Relaxed structures from a DFT study of interstitial F next to interstitial O in SiGe (F-43m); an ordered alloy

They can include metastable forms, forms that only their symmetry keeps from distorting, and reference structures, such as a clean host or a free molecule. Many lattices were held, and may come from another functional. Learned potentials proposed many of the starting structures, and made any amorphous part.

A supercell with the defect (1 F, 32 Ge, 1 O and 32 Si atoms, charge -1), relaxed in r2SCAN:
66
Lattice="-0.0001 0 -11.0936 11.0935 0 0.0001 0 -11.0935 0" pbc="T T T"
Ge 2.779 -8.315 -11.086
Ge 8.315 -8.325 -11.058
Ge 0 -5.554 -11.092
Ge 5.549 -5.546 -11.089
Ge 2.769 -2.772 -11.066
Si 1.38 -9.71 -9.707
Si 6.871 -9.698 -9.729
Si 4.159 -6.932 -9.691
Si 9.724 -6.945 -9.69
Si 1.4 -4.215 -9.73
Si 6.934 -4.159 -9.708
Si 4.148 -1.365 -9.694
Si 9.698 -1.393 -9.749
Ge 11.062 -2.871 -8.417
Ge 8.224 -0.03 -8.422
Ge 2.758 -11.077 -8.291
Ge 0.013 -8.334 -8.294
Ge 5.511 -8.344 -8.29
Ge 2.754 -5.582 -8.288
Ge 8.318 -5.564 -8.323
Ge 5.528 -2.778 -8.325
Si 9.56 -9.72 -7.085
Si 1.358 -1.516 -7.075
Si 4.105 -9.672 -6.858
Si 1.435 -6.997 -6.857
Si 6.929 -6.944 -6.935
Si 4.145 -4.161 -6.932
Si 9.7 -4.183 -6.94
Si 6.919 -1.4 -6.946
Ge 10.804 -0.267 -5.933
Ge 5.548 -11.088 -5.561
Ge 8.321 -8.34 -5.552
Ge 0.017 -5.557 -5.559
Ge 5.58 -5.515 -5.553
Ge 8.312 -2.79 -5.554
Ge 2.752 -2.763 -5.547
O 0.936 -10.126 -5.427
Ge 2.808 -8.3 -5.355
Si 6.926 -9.706 -4.158
Si 9.712 -6.924 -4.173
Si 1.387 -4.167 -4.158
Si 6.939 -4.151 -4.165
Si 4.172 -1.375 -4.168
Si 9.681 -1.412 -4.171
Si 4.23 -6.859 -4.145
Si 1.358 -9.731 -3.904
F 0.199 -10.906 -3.241
Ge 8.326 -11.075 -2.774
Ge 5.58 -8.287 -2.76
Ge 2.811 -5.509 -2.76
Ge 8.325 -5.543 -2.788
Ge 0.018 -2.773 -2.774
Ge 5.551 -2.766 -2.786
Ge 2.898 -11.086 -2.705
Ge 0 -8.202 -2.706
Si 4.215 -9.676 -1.362
Si 9.704 -9.664 -1.376
Si 1.416 -6.878 -1.365
Si 6.962 -6.922 -1.369
Si 9.72 -4.166 -1.402
Si 4.174 -4.127 -1.367
Si 1.433 -1.385 -1.385
Si 6.928 -1.37 -1.403
Ge 0.009 -11.09 -0.019
Ge 8.312 -2.782 -0.03
Ge 5.539 0 -0.002

A supercell with the defect (1 F, 32 Ge, 1 O and 32 Si atoms, charge -1), relaxed in HSE06:
66
Lattice="-0.0001 0 -11.0936 11.0935 0 0.0001 0 -11.0935 0" pbc="T T T"
Ge 2.778 -8.316 -11.086
Ge 8.314 -8.326 -11.059
Ge 5.548 -5.547 -11.09
Ge 2.769 -2.774 -11.068
Si 1.38 -9.71 -9.708
Si 6.87 -9.697 -9.728
Si 4.159 -6.932 -9.693
Si 9.723 -6.944 -9.692
Si 1.4 -4.215 -9.729
Si 6.933 -4.16 -9.709
Si 4.15 -1.367 -9.697
Si 9.697 -1.393 -9.747
Ge 11.063 -2.869 -8.415
Ge 8.225 -0.029 -8.421
Ge 2.761 -11.079 -8.295
Ge 0.012 -8.333 -8.295
Ge 5.511 -8.343 -8.29
Ge 2.755 -5.583 -8.288
Ge 8.318 -5.563 -8.324
Ge 5.53 -2.779 -8.326
Si 9.562 -9.721 -7.084
Si 1.362 -1.515 -7.076
Si 4.103 -9.67 -6.86
Si 1.434 -6.997 -6.858
Si 6.929 -6.943 -6.936
Si 4.146 -4.161 -6.933
Si 9.699 -4.181 -6.94
Si 6.919 -1.4 -6.946
Ge 10.813 -0.262 -5.927
Ge 5.548 -11.088 -5.563
Ge 8.321 -8.34 -5.552
Ge 0.016 -5.557 -5.561
Ge 5.582 -5.515 -5.554
Ge 8.315 -2.787 -5.552
Ge 2.755 -2.766 -5.548
O 0.928 -10.128 -5.414
Ge 2.802 -8.306 -5.35
Si 6.925 -9.706 -4.16
Si 9.71 -6.923 -4.174
Si 1.386 -4.167 -4.16
Si 6.939 -4.15 -4.166
Si 4.173 -1.376 -4.17
Si 9.686 -1.408 -4.169
Si 4.229 -6.859 -4.149
Si 1.356 -9.732 -3.895
F 0.199 -10.905 -3.228
Ge 8.326 -11.074 -2.775
Ge 5.578 -8.288 -2.764
Ge 2.811 -5.51 -2.764
Ge 8.324 -5.543 -2.787
Ge 0.019 -2.773 -2.774
Ge 5.551 -2.767 -2.786
Ge 2.898 -11.088 -2.704
Ge -0.001 -8.2 -2.702
Si 4.215 -9.675 -1.362
Si 9.704 -9.665 -1.376
Si 1.417 -6.875 -1.365
Si 6.96 -6.923 -1.371
Si 9.718 -4.165 -1.403
Si 4.173 -4.129 -1.369
Si 1.431 -1.385 -1.386
Si 6.929 -1.37 -1.404
Ge 0.008 -11.091 -0.018
Ge -0.001 -5.553 0.001
Ge 8.313 -2.782 -0.029
Ge 5.541 0 -0.003

A supercell with the defect (1 F, 32 Ge, 1 O and 32 Si atoms, charge -1), relaxed in PBEsol:
66
Lattice="-0.0001 0 -11.0936 11.0935 0 0.0001 0 -11.0935 0" pbc="T T T"
Ge 2.777 -8.315 -11.086
Ge 8.315 -8.325 -11.053
Ge 5.549 -5.547 -11.091
Ge 2.768 -2.77 -11.064
Si 1.379 -9.711 -9.708
Si 6.866 -9.696 -9.729
Si 4.159 -6.931 -9.692
Si 9.726 -6.944 -9.688
Si 1.403 -4.22 -9.732
Si 6.933 -4.159 -9.708
Si 4.149 -1.362 -9.694
Si 9.699 -1.392 -9.746
Ge 11.062 -2.876 -8.419
Ge 8.221 -0.03 -8.424
Ge 2.761 -11.075 -8.292
Ge 0.014 -8.332 -8.294
Ge 5.507 -8.345 -8.288
Ge 2.755 -5.584 -8.286
Ge 8.319 -5.561 -8.323
Ge 5.529 -2.778 -8.325
Si 9.555 -9.712 -7.089
Si 1.364 -1.519 -7.081
Si 4.1 -9.669 -6.855
Si 1.439 -7.002 -6.855
Si 6.929 -6.944 -6.938
Si 4.144 -4.159 -6.932
Si 9.699 -4.179 -6.936
Si 6.923 -1.402 -6.945
Ge 10.802 -0.268 -5.945
Ge 5.549 -11.089 -5.566
Ge 8.318 -8.339 -5.55
Ge 0.018 -5.559 -5.563
Ge 5.585 -5.51 -5.557
Ge 2.752 -2.763 -5.545
Ge 8.324 -2.777 -5.545
O 0.946 -10.122 -5.438
Ge 2.801 -8.309 -5.343
Si 6.923 -9.707 -4.159
Si 9.71 -6.923 -4.174
Si 1.386 -4.169 -4.16
Si 6.942 -4.145 -4.166
Si 4.174 -1.375 -4.17
Si 9.699 -1.395 -4.161
Si 4.231 -6.853 -4.149
Si 1.357 -9.736 -3.895
F 0.181 -10.935 -3.233
Ge 8.323 -11.073 -2.772
Ge 5.577 -8.285 -2.764
Ge 2.813 -5.507 -2.763
Ge 8.324 -5.542 -2.787
Ge 0.018 -2.778 -2.771
Ge 5.55 -2.767 -2.786
Ge 2.9 -11.09 -2.701
Ge 11.087 -8.206 -2.704
Si 4.215 -9.672 -1.362
Si 9.702 -9.668 -1.373
Si 1.418 -6.878 -1.37
Si 6.962 -6.923 -1.37
Si 9.717 -4.167 -1.401
Si 4.173 -4.125 -1.365
Si 1.43 -1.386 -1.387
Si 6.928 -1.371 -1.404
Ge -0.001 -5.557 -0.001
Ge 8.312 -2.781 -0.028
Ge 0.009 0.001 -0.018
Ge 5.538 -0.001 -0.005

A supercell with the defect (1 F, 32 Ge, 1 O and 32 Si atoms, charge -1), relaxed in RPBE:
66
Lattice="-0.0001 0 -11.0936 11.0935 0 0.0001 0 -11.0935 0" pbc="T T T"
Ge 2.776 -8.316 -11.085
Ge 8.316 -8.323 -11.052
Ge 5.548 -5.547 -11.09
Ge 2.769 -2.77 -11.062
Si 1.379 -9.711 -9.707
Si 6.865 -9.695 -9.731
Si 4.159 -6.931 -9.692
Si 9.727 -6.944 -9.685
Si 1.403 -4.221 -9.732
Si 6.933 -4.16 -9.707
Si 4.149 -1.362 -9.69
Si 9.698 -1.393 -9.745
Ge 11.06 -2.878 -8.421
Ge 8.218 -0.031 -8.425
Ge 2.761 -11.075 -8.29
Ge 0.016 -8.332 -8.291
Ge 5.509 -8.343 -8.288
Ge 2.756 -5.583 -8.286
Ge 8.318 -5.562 -8.322
Ge 5.529 -2.778 -8.325
Si 9.552 -9.713 -7.09
Si 1.363 -1.523 -7.082
Si 4.103 -9.668 -6.856
Si 1.441 -7 -6.856
Si 6.93 -6.945 -6.936
Si 4.144 -4.158 -6.931
Si 9.699 -4.18 -6.936
Si 6.922 -1.403 -6.944
Ge 10.794 -0.277 -5.947
Ge 5.549 -11.089 -5.565
Ge 0.017 -5.559 -5.563
Ge 5.585 -5.51 -5.559
O 0.952 -10.117 -5.454
Ge 8.319 -8.34 -5.549
Ge 2.751 -2.763 -5.544
Ge 8.319 -2.783 -5.546
Ge 2.815 -8.297 -5.346
Si 6.923 -9.708 -4.158
Si 9.71 -6.923 -4.174
Si 1.385 -4.17 -4.159
Si 6.94 -4.148 -4.164
Si 4.173 -1.376 -4.17
Si 9.691 -1.403 -4.16
Si 4.239 -6.848 -4.142
Si 1.373 -9.719 -3.914
F 0.179 -10.933 -3.234
Ge 8.32 -11.074 -2.77
Ge 5.58 -8.286 -2.761
Ge 2.812 -5.506 -2.76
Ge 8.324 -5.544 -2.787
Ge 0.018 -2.781 -2.769
Ge 5.549 -2.768 -2.786
Ge 2.898 -11.088 -2.704
Ge 11.091 -8.205 -2.707
Si 4.214 -9.672 -1.361
Si 9.701 -9.664 -1.372
Si 1.419 -6.878 -1.368
Si 6.964 -6.923 -1.367
Si 9.717 -4.168 -1.4
Si 4.173 -4.125 -1.363
Si 1.431 -1.387 -1.385
Si 6.926 -1.372 -1.402
Ge 0.007 -11.092 -0.017
Ge 11.091 -5.558 -0.001
Ge 8.311 -2.782 -0.028
Ge 5.536 -0.002 -0.004
